Relaxed point defects in Mg2PtSi (P63/mmc)

Each is one defect in a periodic cell, named by the atoms that it adds and removes. Nearby atoms may have rearranged, and its site needn't be the most stable one. Unless it was free, the lattice is the bulk crystal's, which may come from another functional.

One Mg vacancy (Mg27Pt14Si14), relaxed in r2SCAN:
55
Lattice="-4.2738 0 8.5211 -6.4107 -3.7012 -8.5211 8.5476 -7.4024 0" pbc="T T T"
Si -0.009 -7.397 -6.417
Pt -4.273 -4.94 -6.397
Si -6.399 -3.707 -6.446
Mg -2.115 -6.203 -4.97
Mg 3.901 -9.646 -4.772
Mg 0.43 -9.647 -4.747
Mg -2.108 -8.725 -3.589
Mg -4.217 -4.875 -3.577
Mg 0.067 -4.925 -3.569
Si 0.024 -7.427 -2.272
Si 4.244 -7.414 -2.253
Si -6.405 -3.671 -2.251
Si -4.272 -7.403 -2.207
Pt -2.127 -6.181 -2.164
Pt -0.048 -9.906 -2.096
Pt -6.403 -6.148 -2.146
Pt 2.139 -6.108 -2.081
Si -2.109 -3.724 -2.109
Pt -4.221 -2.496 -2.085
Pt -0.002 -2.47 -2.117
Mg 2.129 -8.638 -1.075
Mg -2.135 -8.611 -0.758
Mg 0.004 -4.999 -0.725
Mg -8.546 -4.901 -0.726
Mg -4.276 -4.944 -0.742
Mg 4.306 -4.935 -0.747
Mg -2.173 -1.213 -0.723
Mg 2.186 -6.255 0.712
Mg -6.42 -6.145 0.729
Mg -0.024 -2.495 0.715
Mg -4.354 -2.435 0.722
Mg 0.083 -9.832 0.76
Mg 6.391 -6.18 0.798
Mg -2.15 -6.134 0.81
Pt -2.13 -8.636 1.953
Si 0.007 -7.389 2.112
Pt -4.295 -4.923 2.138
Pt 0.001 -4.927 2.126
Pt 4.266 -4.931 2.123
Si 2.134 -3.708 2.124
Pt -2.135 -1.247 2.139
Pt 2.146 -8.625 2.186
Si 4.311 -7.382 2.244
Si -6.45 -3.68 2.237
Si -2.147 -3.729 2.21
Mg 2.091 -6.164 3.548
Mg -4.273 -2.469 3.531
Mg 0.016 -2.424 3.541
Mg -2.145 -6.672 3.795
Mg -0.093 -4.911 4.938
Mg 2.116 -8.689 4.96
Mg -2.177 -1.187 4.955
Si 4.237 -7.411 6.407
Pt 2.111 -6.17 6.363
Si -2.132 -3.665 6.426
